Relaxed point defects in LuSc3S8Ag4 (Pm)

Each is one defect in a periodic cell, named by the atoms that it adds and removes. Nearby atoms may have rearranged, and its site needn't be the most stable one. Unless it was free, the lattice is the bulk crystal's, which may come from another functional.

Ag in place of one Sc atom (Ag17Lu4S32Sc11, charge -2), relaxed in r2SCAN:
64
Lattice="-0.0029 7.6907 -6.5881 -0.0029 -7.6907 -6.5881 -12.8844 0 -0.0055" pbc="T T T"
Lu -11.096 -0.001 -13.142
Ag -7.287 0.001 -12.645
S -2.911 0.002 -12.091
S -5.984 -1.972 -11.222
S -9.306 0 -11.151
S -5.984 1.967 -11.216
Ag -1.152 -0.002 -10.329
Sc -8.119 -1.9 -9.852
Sc -8.12 1.905 -9.854
Ag -3.99 0.005 -9.725
Ag -11.923 -1.828 -9.442
Ag -11.936 1.836 -9.437
S -6.948 -3.853 -8.553
S -6.898 0.001 -8.588
S -6.95 3.851 -8.551
S -3.584 -2.146 -8.468
S -3.572 2.149 -8.468
S -9.933 -5.767 -7.92
S -0.508 -3.838 -7.916
S -9.985 -1.907 -7.928
S -0.597 -0.002 -7.913
S -9.982 1.904 -7.94
S -0.508 3.838 -7.913
S -9.939 5.76 -7.918
Ag -5.635 -1.879 -7.064
Ag -5.618 1.866 -7.065
Ag -5.16 -5.866 -6.927
Ag -5.175 5.863 -6.941
Sc -1.786 -5.788 -6.71
Sc -1.791 5.793 -6.711
Sc -1.874 -1.96 -6.63
Sc -1.871 1.961 -6.623
Lu -11.088 -3.85 -6.527
Lu -11.167 0.006 -6.529
Lu -11.086 3.832 -6.53
Ag -7.837 0.011 -6.38
Ag -7.363 -4.091 -6.11
Ag -7.36 4.067 -6.105
S -12.458 -5.783 -5.26
S -2.93 -3.911 -5.328
S -2.96 0 -5.347
S -2.927 3.91 -5.323
S -12.455 5.775 -5.263
S -12.477 -1.943 -5.233
S -12.48 1.942 -5.228
S -5.954 -1.901 -4.618
S -5.956 1.899 -4.62
S -9.311 -3.831 -4.536
S -9.351 0.003 -4.509
S -9.316 3.837 -4.532
Ag -0.99 -0.002 -3.829
Ag -1.087 -3.928 -3.711
Ag -1.068 3.925 -3.719
Sc -4.725 -3.861 -3.359
Sc -4.718 -0.001 -3.366
Sc -4.723 3.855 -3.361
Sc -8.139 -1.921 -3.253
Sc -8.138 1.926 -3.255
Ag -11.906 -1.988 -2.826
Ag -11.905 1.975 -2.82
S -3.509 -1.908 -2.115
S -3.51 1.906 -2.113
S -6.921 0 -1.945
S -0.485 -0.003 -1.398

Ag in place of one Sc atom (Ag17Lu4S32Sc11, charge -1, atomic moments summing to 0.8 μB), loosely relaxed in r2SCAN:
64
Lattice="-0.0029 7.6907 -6.5881 -0.0029 -7.6907 -6.5881 -12.8844 0 -0.0055" pbc="T T T"
Lu -11.083 -0.015 -13.133
Ag -7.347 0.009 -12.646
S -2.915 0.003 -12.079
S -5.991 -1.948 -11.233
S -5.996 1.95 -11.231
S -9.331 0.004 -11.121
Ag -0.984 -0.01 -10.426
Sc -8.135 -1.962 -9.899
Sc -8.142 1.972 -9.9
Ag -3.845 -0.017 -9.703
Ag -11.86 -1.888 -9.427
Ag -11.884 1.893 -9.408
S -6.933 -3.851 -8.552
S -6.931 0.004 -8.634
S -6.935 3.853 -8.552
S -3.625 -2.155 -8.41
S -3.608 2.141 -8.434
S -9.923 -5.765 -7.906
S -0.504 -3.834 -7.928
S -9.935 -1.884 -7.887
S -0.628 -0.005 -7.943
S -9.94 1.866 -7.884
S -0.5 3.831 -7.918
S -9.92 5.742 -7.911
Ag -5.638 1.606 -7.064
Ag -5.649 -1.556 -7.049
Ag -5.209 5.973 -6.967
Ag -5.173 -5.985 -6.945
Sc -1.787 -5.799 -6.708
Sc -1.789 5.806 -6.708
Sc -1.871 -1.954 -6.618
Sc -1.874 1.954 -6.622
Lu -11.074 -3.837 -6.536
Lu -11.251 -0.018 -6.503
Ag -8.041 0.007 -6.505
Lu -11.076 3.825 -6.529
Ag -7.267 -3.989 -6.094
Ag -7.272 3.985 -6.09
S -2.95 -3.911 -5.344
S -2.954 0.003 -5.332
S -2.952 3.917 -5.349
S -12.447 -5.778 -5.246
S -12.504 -1.972 -5.213
S -12.5 1.955 -5.217
S -12.459 5.765 -5.248
S -9.311 -3.805 -4.55
S -5.957 -1.912 -4.633
S -5.956 1.905 -4.638
S -9.369 0.006 -4.474
S -9.31 3.814 -4.545
Ag -0.96 0 -3.829
Ag -1.153 -3.989 -3.682
Ag -1.151 3.988 -3.692
Sc -4.716 -3.86 -3.367
Sc -4.712 -0.005 -3.367
Sc -4.722 3.852 -3.367
Sc -8.134 -1.924 -3.238
Sc -8.127 1.934 -3.242
Ag -11.901 -2.003 -2.816
Ag -11.899 2.018 -2.816
S -3.503 -1.904 -2.124
S -3.5 1.897 -2.127
S -6.923 0 -1.942
S -0.483 0 -1.401

Lu in place of one S atom (Ag16Lu5S31Sc12, charge +1), loosely relaxed in r2SCAN:
64
Lattice="-0.0029 7.6907 -6.5881 -0.0029 -7.6907 -6.5881 -12.8844 0 -0.0055" pbc="T T T"
Ag -7.544 0.008 -12.852
S -2.758 0.073 -11.756
S -5.974 -1.74 -11.213
S -5.862 2.036 -11.174
S -9.301 0.191 -11.146
Ag -11.11 2.059 -10.594
Lu -0.565 0.269 -10.338
Sc -4.8 -3.679 -9.983
Ag -2.036 -2.19 -9.989
Sc -8.234 -1.82 -9.853
Sc -4.693 0.106 -9.868
Sc -8.065 2.074 -9.736
Ag -12.314 -2.267 -9.261
S -3.436 2.001 -8.675
S -6.987 -3.733 -8.595
S -6.939 0.096 -8.555
S -6.801 3.976 -8.547
S -3.86 -1.852 -8.369
S -10.12 -1.781 -8.062
S -10.06 2.071 -8.09
S -0.544 3.96 -8.008
S -9.916 5.897 -8.04
S -9.912 -5.585 -7.899
S -0.512 0.292 -7.822
S -0.425 -4.047 -7.637
Ag -6.082 -1.854 -7.008
Ag -5.404 5.803 -7.018
Ag -5.262 -6.012 -6.934
Sc -1.69 -1.834 -6.856
Ag -5.144 2.01 -6.945
Lu -10.997 -7.593 -6.654
Sc -2.039 -5.661 -6.731
Sc -1.671 5.823 -6.741
Sc -1.757 2.103 -6.605
Lu -11.14 4.016 -6.619
Lu -11.019 -3.641 -6.469
Lu -11.084 0.198 -6.543
Ag -7.502 -4.325 -6.252
Ag -7.628 0.603 -6.262
Ag -7.45 3.77 -6.198
S -2.864 0.102 -5.365
S -2.76 -3.713 -5.251
S -2.913 4.003 -5.275
S -12.35 6.006 -5.314
S -12.444 -1.752 -5.247
S -12.416 2.144 -5.218
S -5.862 -1.851 -4.611
S -5.955 2.017 -4.631
S -9.308 3.969 -4.603
S -9.194 -3.733 -4.538
S -9.296 0.098 -4.53
Ag -0.559 -4.418 -4.283
Ag -1.086 -0.137 -3.648
Sc -4.599 0.044 -3.469
Sc -4.534 -3.715 -3.383
Ag -1.192 2.853 -3.386
Sc -8.187 2.06 -3.28
Sc -8.019 -1.788 -3.235
Ag -11.55 1.412 -3.026
Ag -11.937 -2.203 -2.875
S -3.595 2.07 -2.118
S -3.498 -1.774 -2.018
S -6.839 0.159 -2.015
S -0.513 0.214 -1.253

Lu in place of one S atom (Ag16Lu5S31Sc12, charge +3), relaxed in r2SCAN:
64
Lattice="-0.0029 7.6907 -6.5881 -0.0029 -7.6907 -6.5881 -12.8844 0 -0.0055" pbc="T T T"
Ag -7.764 0.171 -12.902
S -2.981 0.181 -12.015
S -12.656 -1.479 -11.589
S -5.985 -1.73 -11.266
S -5.92 2.105 -11.159
S -9.344 0.197 -11.037
Ag -11.236 2.059 -10.483
Lu -1.143 0.668 -10.235
Ag -1.64 -2.504 -10.133
Sc -4.797 0.138 -9.967
Sc -8.157 -1.798 -9.801
Sc -8.1 2.088 -9.682
Ag -11.781 -2.013 -9.316
S -3.288 1.959 -8.826
S -3.543 -1.746 -8.656
S -6.886 -3.715 -8.602
S -6.874 0.129 -8.478
S -6.788 3.975 -8.481
S -10.093 2.121 -8.012
S -0.518 4.034 -7.951
S -9.961 -5.64 -7.868
S -0.474 -3.768 -7.922
S -0.433 0.067 -7.863
S -9.935 5.945 -7.851
S -9.847 -1.765 -7.821
Ag -5.238 1.911 -7.167
Ag -5.559 -2.123 -7.071
Ag -5.487 5.96 -7.11
Ag -5.239 -6.287 -6.868
Sc -2.003 -5.54 -6.887
Sc -1.812 5.876 -6.755
Sc -1.68 2.08 -6.687
Sc -1.772 -1.801 -6.63
Lu -11.069 -7.548 -6.492
Lu -11.017 -3.653 -6.513
Lu -11.024 0.201 -6.481
Lu -11.143 4.004 -6.508
Ag -7.486 -4.323 -6.266
Ag -7.473 3.919 -6.102
Ag -7.341 0.048 -6.044
S -2.881 0.162 -5.378
S -2.935 3.944 -5.408
S -2.849 -3.716 -5.326
S -12.455 -1.79 -5.202
S -12.44 2.108 -5.19
S -5.943 2.069 -4.738
S -5.909 -1.834 -4.645
S -9.225 -3.735 -4.525
S -9.282 0.112 -4.472
S -9.353 4.014 -4.494
Ag -0.567 -4.276 -4.416
Ag -1.202 -0.478 -3.565
Sc -4.68 0.109 -3.502
Sc -4.752 4.041 -3.496
Sc -4.594 -3.695 -3.371
Ag -1.396 2.399 -3.434
Sc -8.143 2.1 -3.289
Sc -8.082 -1.811 -3.202
Ag -11.601 1.201 -3.003
Ag -11.801 -2.228 -2.846
S -3.507 -1.738 -2.094
S -3.664 2.114 -2.132
S -6.852 0.17 -2.026
S -0.505 0.246 -1.221

Lu in place of one S atom (Ag16Lu5S31Sc12, charge +5), loosely relaxed in r2SCAN:
64
Lattice="-0.0029 7.6907 -6.5881 -0.0029 -7.6907 -6.5881 -12.8844 0 -0.0055" pbc="T T T"
Ag -7.615 0.272 -12.683
S -2.864 0.021 -12.016
S -5.981 -1.82 -11.3
S -5.903 1.932 -11.273
S -9.563 0.187 -10.962
Ag -1.96 1.96 -10.504
Ag -1.245 -0.773 -10.218
Sc -4.679 -0.007 -9.956
Sc -8.137 -1.896 -9.823
Sc -7.973 1.948 -9.775
Ag -11.801 -2.575 -9.558
Lu -11.579 1.836 -9.527
S -3.391 -1.924 -8.773
S -6.854 -0.024 -8.553
S -3.597 1.923 -8.576
S -6.831 -3.77 -8.538
S -6.839 3.883 -8.532
S -0.234 3.609 -8.219
S -0.256 0.156 -8.138
S -9.945 -1.813 -7.984
S -9.895 5.676 -7.942
S -9.831 -5.773 -7.82
S -0.39 -3.954 -7.798
S -9.812 1.91 -7.757
Ag -5.424 -5.742 -7.141
Ag -5.223 -2.182 -7.082
Ag -5.69 1.879 -7.129
Ag -5.314 5.945 -7.115
Sc -2.028 -5.763 -6.995
Sc -1.683 -1.897 -6.756
Sc -1.698 5.779 -6.755
Sc -1.751 1.931 -6.719
Lu -10.946 7.551 -6.653
Lu -10.902 -3.703 -6.641
Lu -11.038 3.837 -6.383
Lu -11.021 -0.004 -6.345
Ag -7.59 -4.028 -6.099
Ag -7.407 -0.284 -6.144
Ag -7.38 4.022 -6.103
S -2.826 -0.03 -5.453
S -2.825 3.893 -5.466
S -2.88 -3.847 -5.447
S -12.417 -1.973 -5.257
S -12.433 5.796 -5.285
S -12.475 1.925 -5.243
S -5.945 -1.99 -4.699
S -5.901 1.936 -4.69
S -9.215 0.015 -4.454
S -9.244 3.85 -4.455
S -9.498 -3.968 -4.374
Ag -1.33 -2.957 -3.597
Ag -1.158 0.339 -3.624
Sc -4.701 3.924 -3.564
Sc -4.68 -0.041 -3.539
Ag -1.354 3.482 -3.499
Sc -4.671 -3.828 -3.364
Sc -8.104 -1.921 -3.225
Sc -8.001 1.938 -3.196
Ag -11.566 2.014 -2.978
Ag -11.772 -1.402 -2.918
S -3.586 1.951 -2.258
S -3.404 -1.905 -2.163
S -6.808 -0.033 -1.942
S -0.412 0.104 -1.252

Lu in place of one S atom (Ag16Lu5S31Sc12, charge +2, atomic moments summing to 0.6 μB), relaxed in r2SCAN:
64
Lattice="-0.0029 7.6907 -6.5881 -0.0029 -7.6907 -6.5881 -12.8844 0 -0.0055" pbc="T T T"
Ag -7.555 0.014 -12.817
S -2.841 0.141 -11.863
S -12.445 -1.628 -11.771
S -5.953 -1.758 -11.214
S -5.887 2.034 -11.158
S -9.313 0.19 -11.108
Ag -11.136 2.086 -10.585
Lu -0.741 0.485 -10.336
Ag -2.007 -2.154 -10.202
Sc -4.782 -3.701 -9.982
Sc -4.704 0.102 -9.887
Sc -8.201 -1.813 -9.843
Sc -8.092 2.074 -9.736
Ag -12.117 -2.274 -9.395
S -3.362 1.969 -8.721
S -6.956 -3.74 -8.582
S -6.909 0.102 -8.533
S -6.82 3.962 -8.523
S -3.716 -1.844 -8.441
S -10.106 2.079 -8.086
S -10.041 -1.78 -8.017
S -0.534 3.994 -7.996
S -9.901 5.898 -7.969
S -9.945 -5.595 -7.886
S -0.498 -3.824 -7.791
S -0.519 0.077 -7.848
Ag -5.95 -1.876 -7.041
Ag -5.128 1.985 -6.997
Ag -5.44 5.804 -7.036
Ag -5.246 -6.055 -6.912
Sc -1.99 -5.628 -6.813
Sc -1.695 2.071 -6.668
Sc -1.734 5.846 -6.732
Lu -10.986 -7.598 -6.591
Sc -1.8 -1.83 -6.583
Lu -11.137 4.021 -6.588
Lu -11.029 -3.628 -6.509
Lu -11.07 0.174 -6.546
Ag -7.471 -4.299 -6.228
Ag -7.575 0.509 -6.215
Ag -7.47 3.731 -6.172
S -2.87 0.145 -5.319
S -2.911 3.917 -5.328
S -2.785 -3.767 -5.229
S -12.449 -1.782 -5.197
S -12.41 2.11 -5.245
S -9.221 -3.739 -4.553
S -5.877 -1.863 -4.615
S -5.952 2.017 -4.65
S -9.323 3.975 -4.57
S -9.305 0.093 -4.523
Ag -0.533 -4.323 -4.31
Ag -1.068 -0.168 -3.62
Ag -1.233 2.837 -3.451
Sc -4.662 0.044 -3.429
Sc -4.586 -3.733 -3.344
Sc -8.184 2.057 -3.273
Sc -8.057 -1.812 -3.238
Ag -11.551 1.393 -3.04
Ag -11.879 -2.17 -2.833
S -3.598 2.055 -2.12
S -3.51 -1.787 -2.021
S -6.868 0.144 -1.995
S -0.478 0.229 -1.236

Lu in place of one S atom (Ag16Lu5S31Sc12, charge +4, atomic moments summing to 0.5 μB), loosely relaxed in r2SCAN:
64
Lattice="-0.0029 7.6907 -6.5881 -0.0029 -7.6907 -6.5881 -12.8844 0 -0.0055" pbc="T T T"
Ag -7.733 0.079 -12.864
S -2.967 0.189 -12.025
S -12.669 -1.391 -11.578
S -6.012 -1.736 -11.291
S -5.935 2.089 -11.189
S -9.381 0.208 -11.039
Ag -11.195 2.191 -10.334
Ag -1.676 -2.395 -10.167
Lu -1.205 0.76 -10.201
Sc -4.815 0.118 -9.985
Sc -8.181 -1.811 -9.828
Sc -8.08 2.063 -9.707
Ag -11.828 -2.022 -9.333
S -3.313 1.939 -8.807
S -3.555 -1.765 -8.657
S -6.887 -3.72 -8.617
S -6.882 0.099 -8.495
S -6.79 3.956 -8.503
S -10.058 2.079 -7.991
S -0.49 4 -7.962
S -9.934 -5.642 -7.852
S -0.463 -3.797 -7.906
S -9.876 -1.744 -7.867
S -0.459 0.071 -7.883
S -9.87 5.897 -7.838
Ag -5.305 1.883 -7.191
Ag -5.576 -2.179 -7.082
Ag -5.463 5.889 -7.126
Ag -5.192 -6.406 -6.86
Sc -2.015 -5.566 -6.946
Sc -1.794 5.886 -6.763
Sc -1.703 2.049 -6.668
Lu -11.004 -3.616 -6.57
Sc -1.763 -1.829 -6.649
Lu -11.02 -7.604 -6.545
Lu -11.04 0.188 -6.469
Lu -11.095 3.945 -6.536
Ag -7.529 -4.422 -6.298
Ag -7.359 -0.002 -6.062
Ag -7.469 3.855 -6.112
S -2.875 0.118 -5.382
S -2.913 3.947 -5.409
S -2.748 -3.808 -5.26
S -12.448 -1.81 -5.201
S -12.443 2.106 -5.196
S -5.947 2.047 -4.752
S -5.911 -1.88 -4.672
S -9.261 -3.768 -4.542
S -9.275 0.089 -4.473
S -9.356 3.997 -4.508
Ag -0.665 -3.962 -3.914
Ag -1.135 -0.353 -3.603
Sc -4.703 0.072 -3.524
Ag -1.433 2.515 -3.473
Sc -4.768 4.041 -3.527
Sc -4.613 -3.72 -3.386
Sc -8.128 2.086 -3.302
Sc -8.062 -1.823 -3.228
Ag -11.627 1.416 -2.969
Ag -11.696 -1.935 -2.852
S -3.681 2.097 -2.154
S -3.494 -1.762 -2.104
S -6.856 0.15 -2.022
S -0.486 0.239 -1.229

Lu in place of one Ag atom (Ag15Lu5S32Sc12, charge +2), loosely relaxed in r2SCAN:
64
Lattice="-0.0029 7.6907 -6.5881 -0.0029 -7.6907 -6.5881 -12.8844 0 -0.0055" pbc="T T T"
Lu -11.14 -0.021 -13.07
Ag -7.611 0.302 -12.806
S -2.903 -0.003 -11.982
S -5.959 -1.92 -11.178
S -5.941 1.92 -11.166
S -9.292 -0.002 -11.047
Ag -0.974 -0.061 -10.382
Sc -4.589 -0.063 -10.058
Sc -8.159 -1.935 -9.787
Sc -8.187 1.927 -9.792
Ag -11.857 -2.072 -9.413
Ag -11.881 1.921 -9.366
S -3.542 -1.954 -8.664
S -3.496 1.919 -8.716
S -6.894 -3.845 -8.551
S -6.743 0.114 -8.405
S -6.746 3.731 -8.403
S -0.522 -3.822 -7.963
S -0.513 0.001 -7.952
S -0.513 3.846 -7.952
S -9.962 -5.772 -7.875
S -9.904 -1.924 -7.858
S -9.905 1.919 -7.862
S -9.907 5.762 -7.865
Lu -5.438 1.923 -7.064
Ag -5.246 -5.781 -6.945
Ag -5.267 -2.46 -6.916
Ag -5.253 6.311 -6.914
Sc -1.738 -5.764 -6.702
Sc -1.801 -1.884 -6.712
Sc -1.701 1.926 -6.687
Sc -1.804 5.734 -6.712
Lu -11.133 -3.839 -6.471
Lu -11.114 0.005 -6.504
Lu -11.112 3.836 -6.505
Ag -7.664 -0.683 -6.255
Ag -7.605 -4.177 -6.22
Ag -7.637 4.513 -6.237
S -3.072 0.063 -5.496
S -3.078 3.783 -5.498
S -2.899 -3.839 -5.395
S -12.479 -5.773 -5.207
S -12.514 -1.895 -5.22
S -12.473 1.923 -5.199
S -12.515 5.735 -5.22
S -5.958 -1.928 -4.591
S -6.018 1.92 -4.581
S -9.283 -3.838 -4.461
S -9.295 -0.03 -4.494
S -9.297 3.884 -4.492
Ag -0.969 -3.792 -3.794
Ag -1.195 0.088 -3.807
Ag -1.202 3.759 -3.806
Sc -4.59 -3.791 -3.476
Sc -4.676 0.006 -3.379
Sc -4.677 3.828 -3.377
Sc -8.157 -1.898 -3.2
Sc -8.211 1.927 -3.207
Ag -11.86 -1.777 -2.825
Ag -11.951 1.924 -2.773
S -3.539 -1.902 -2.079
S -3.506 1.919 -2.089
S -6.89 0.002 -1.962
S -0.524 -0.024 -1.375

Lu in place of one Ag atom (Ag15Lu5S32Sc12, charge +1, atomic moments summing to 0.7 μB), loosely relaxed in r2SCAN:
64
Lattice="-0.0029 7.6907 -6.5881 -0.0029 -7.6907 -6.5881 -12.8844 0 -0.0055" pbc="T T T"
Lu -11.129 -0.024 -13.087
Ag -7.624 0.317 -12.822
S -2.894 0.005 -11.971
S -5.941 -1.91 -11.193
S -5.931 1.924 -11.175
S -9.317 0.021 -11.074
Ag -0.97 -0.035 -10.364
Sc -4.591 -0.045 -10.043
Sc -8.14 -1.837 -9.783
Sc -8.145 1.931 -9.755
Ag -11.851 -2.04 -9.418
Ag -11.836 1.929 -9.393
S -3.535 -1.955 -8.658
S -3.493 1.924 -8.69
S -6.903 -3.844 -8.575
S -6.743 0.067 -8.412
S -6.744 3.782 -8.41
S -0.534 -3.82 -7.972
S -9.97 -5.776 -7.898
S -9.905 -1.91 -7.859
S -0.517 0.007 -7.94
S -0.517 3.84 -7.937
S -9.904 5.744 -7.87
S -9.902 1.911 -7.835
Lu -5.478 1.924 -7.067
Ag -5.258 -5.766 -6.965
Ag -5.288 -2.516 -6.945
Ag -5.233 6.403 -6.919
Sc -1.745 -5.761 -6.694
Sc -1.807 -1.883 -6.706
Sc -1.718 1.923 -6.674
Sc -1.805 5.735 -6.698
Lu -11.132 -3.843 -6.504
Lu -11.114 -0.004 -6.466
Lu -11.101 3.838 -6.476
Ag -7.699 -0.788 -6.268
Ag -7.634 -4.184 -6.247
Ag -7.645 4.58 -6.236
S -3.068 0.054 -5.479
S -3.071 3.792 -5.481
S -2.892 -3.84 -5.387
S -12.47 -5.772 -5.221
S -12.518 -1.917 -5.221
S -12.481 1.923 -5.186
S -12.514 5.748 -5.219
S -5.937 -1.934 -4.61
S -6.013 1.921 -4.561
S -9.317 -3.862 -4.493
S -9.29 -0.048 -4.488
S -9.289 3.903 -4.486
Ag -0.985 -3.814 -3.767
Ag -1.18 0.033 -3.81
Ag -1.184 3.8 -3.815
Sc -4.589 -3.801 -3.463
Sc -4.68 -0.006 -3.362
Sc -4.678 3.836 -3.362
Sc -8.133 -1.996 -3.2
Sc -8.225 1.92 -3.229
Ag -11.847 -1.808 -2.834
Ag -11.979 1.915 -2.764
S -3.525 -1.901 -2.073
S -3.491 1.919 -2.093
S -6.898 -0.001 -1.978
S -0.532 -0.025 -1.377

Sc in place of one S atom (Ag16Lu4S31Sc13, charge +1), loosely relaxed in r2SCAN:
64
Lattice="-0.0029 7.6907 -6.5881 -0.0029 -7.6907 -6.5881 -12.8844 0 -0.0055" pbc="T T T"
Lu -11.19 0.03 -13.129
Ag -7.67 0.361 -12.824
S -2.98 -0.019 -11.948
S -5.881 1.894 -11.271
S -6.001 -1.907 -11.169
S -9.381 0.025 -11.08
Ag -1.123 0.358 -10.312
Sc -8.005 1.92 -9.957
Sc -4.698 -0.019 -9.901
Sc -8.155 -1.819 -9.768
Ag -12.081 -1.787 -9.372
S -3.572 -1.983 -8.7
S -3.555 1.913 -8.66
S -6.934 -3.846 -8.578
Ag -10.484 1.901 -8.513
S -6.978 0.115 -8.403
S -6.974 3.738 -8.436
S -9.97 -5.783 -7.952
S -0.584 -3.851 -7.968
S -10.021 5.757 -7.951
S -10.014 -1.948 -7.935
S -0.551 0.016 -7.946
S -0.557 3.797 -7.941
Ag -5.359 -5.762 -7.114
Ag -5.14 -2.625 -6.882
Ag -5.02 2.871 -6.838
Ag -5.092 6.524 -6.82
Sc -1.793 -5.772 -6.667
Sc -1.845 -1.913 -6.713
Sc -1.832 1.895 -6.674
Sc -1.833 5.757 -6.731
Sc -8.006 1.904 -6.598
Lu -11.197 -3.91 -6.536
Ag -7.747 -1.313 -6.452
Lu -11.245 -0.101 -6.415
Lu -11.241 3.906 -6.431
Ag -7.763 5.147 -6.439
Ag -7.722 -4.238 -6.268
S -2.975 -3.845 -5.382
S -3.016 -0.018 -5.432
S -2.995 3.855 -5.401
S -12.516 -5.785 -5.204
S -12.541 -1.984 -5.213
S -12.513 1.906 -5.196
S -12.539 5.795 -5.216
S -9.137 0.089 -4.813
S -9.134 3.709 -4.826
S -6.027 1.87 -4.748
S -5.993 -1.973 -4.616
S -9.384 -3.896 -4.485
Ag -1.145 -0.076 -3.811
Ag -1.046 3.848 -3.818
Ag -1.157 -4.279 -3.71
Sc -4.692 -3.864 -3.371
Sc -4.711 -0.003 -3.448
Sc -4.721 3.784 -3.418
Sc -8.111 1.897 -3.29
Sc -8.165 -1.987 -3.234
Ag -12.104 -2.111 -2.787
Ag -12.005 1.873 -2.774
S -3.52 1.898 -2.155
S -3.594 -1.925 -2.091
S -6.921 -0.034 -1.977
S -0.58 -0.02 -1.385

Sc in place of one S atom (Ag16Lu4S31Sc13, charge +3), loosely relaxed in r2SCAN:
64
Lattice="-0.0029 7.6907 -6.5881 -0.0029 -7.6907 -6.5881 -12.8844 0 -0.0055" pbc="T T T"
Ag -7.534 0.021 -12.771
S -2.844 0.188 -11.877
S -12.608 -1.499 -11.596
S -5.962 -1.722 -11.238
S -5.91 2.084 -11.192
S -9.326 0.186 -11.068
Ag -11.218 2.014 -10.514
Sc -0.9 0.475 -10.356
Ag -1.677 -2.488 -10.114
Sc -4.75 -3.653 -10.047
Sc -4.73 0.16 -9.929
Sc -8.163 -1.8 -9.802
Sc -8.086 2.08 -9.729
Ag -11.728 -2.229 -9.392
S -3.351 2.006 -8.775
S -6.897 -3.727 -8.582
S -3.59 -1.779 -8.597
S -6.88 0.125 -8.515
S -6.812 3.981 -8.513
S -0.5 0.089 -7.956
S -10.082 2.064 -8.029
S -0.51 4.061 -7.972
S -9.984 -5.629 -7.896
S -0.496 -3.763 -7.912
S -9.909 5.892 -7.89
S -9.876 -1.806 -7.838
Ag -5.74 -1.894 -7.101
Ag -5.176 2.028 -7.072
Ag -5.425 5.819 -7.062
Ag -5.392 -5.898 -6.985
Sc -1.992 -5.537 -6.822
Sc -1.812 5.88 -6.751
Sc -1.707 2.104 -6.721
Sc -1.808 -1.792 -6.634
Lu -11.132 3.941 -6.571
Lu -11.006 -7.584 -6.545
Lu -11.063 -3.679 -6.491
Lu -11.096 0.149 -6.521
Ag -7.562 -4.132 -6.227
Ag -7.472 0.373 -6.14
Ag -7.495 3.82 -6.146
S -2.861 0.178 -5.355
S -2.921 3.97 -5.38
S -2.813 -3.706 -5.269
S -12.493 -1.789 -5.215
S -12.46 2.086 -5.227
S -5.899 -1.834 -4.655
S -5.954 2.065 -4.681
S -9.277 -3.745 -4.488
S -9.304 0.109 -4.499
S -9.351 4.011 -4.52
Ag -0.606 -4.375 -4.266
Ag -1.225 -0.45 -3.524
Sc -4.703 0.092 -3.481
Sc -4.611 -3.702 -3.372
Ag -1.324 2.43 -3.4
Sc -8.176 2.076 -3.259
Sc -8.062 -1.797 -3.234
Ag -11.586 1.146 -3.049
Ag -11.799 -2.142 -2.872
S -3.51 -1.733 -2.081
S -3.627 2.09 -2.117
S -6.874 0.157 -1.991
S -0.491 0.249 -1.186

Sc in place of one S atom (Ag16Lu4S31Sc13, charge +5), loosely relaxed in r2SCAN:
64
Lattice="-0.0029 7.6907 -6.5881 -0.0029 -7.6907 -6.5881 -12.8844 0 -0.0055" pbc="T T T"
Lu -11.084 -0.005 -13.132
Ag -7.733 -0.277 -12.93
S -2.914 -0.062 -11.884
S -5.952 -1.999 -11.19
S -9.257 0.09 -11.106
Ag -0.957 -0.011 -10.313
Sc -8.234 -1.892 -9.857
Sc -4.643 -0.476 -9.749
Sc -8.368 1.921 -9.566
Ag -11.771 -1.996 -9.414
Ag -11.879 1.932 -9.375
S -4.101 1.922 -9.438
S -6.93 -3.765 -8.619
S -6.879 -0.001 -8.597
S -6.877 3.848 -8.607
S -3.519 -2.166 -8.468
S -3.845 -5.773 -8.137
S -0.518 -3.783 -7.953
S -9.892 -5.768 -7.896
S -9.887 -1.906 -7.856
S -0.605 0.065 -7.89
S -0.608 3.776 -7.888
S -9.88 5.737 -7.855
S -10.01 1.924 -7.796
Ag -6.281 -5.766 -7.318
Ag -5.331 1.948 -7.118
Ag -5.498 -1.832 -7.012
Ag -5.499 5.602 -7.003
Sc -1.461 -5.769 -6.808
Sc -1.737 -1.809 -6.608
Sc -1.741 5.65 -6.606
Lu -11.089 -3.851 -6.53
Lu -11.166 -0.049 -6.475
Lu -11.172 3.891 -6.474
Sc -1.61 1.921 -6.403
Ag -7.751 -3.58 -6.35
Ag -7.491 0.156 -6.201
Ag -7.555 3.677 -6.228
Sc -4.253 -5.775 -5.429
S -2.907 -3.792 -5.302
S -2.975 0.045 -5.321
S -2.976 3.797 -5.32
S -12.429 -5.772 -5.188
S -12.492 -1.968 -5.171
S -12.491 5.815 -5.171
S -12.398 1.918 -5.08
S -5.946 -1.847 -4.607
S -9.322 -0.016 -4.551
S -5.925 1.922 -4.648
S -9.257 -3.927 -4.51
S -9.335 3.868 -4.54
Ag -1.05 -0.019 -3.777
Ag -1.035 3.859 -3.787
Ag -0.954 -3.817 -3.721
Sc -8.226 -1.942 -3.273
Sc -4.67 0.092 -3.341
Sc -8.243 1.925 -3.323
Sc -4.667 3.747 -3.341
Sc -4.633 -3.373 -3.172
Ag -11.746 -1.834 -2.837
Ag -11.942 1.913 -2.657
S -6.927 -0.076 -2.028
S -3.526 -1.686 -1.872
S -0.518 -0.069 -1.362
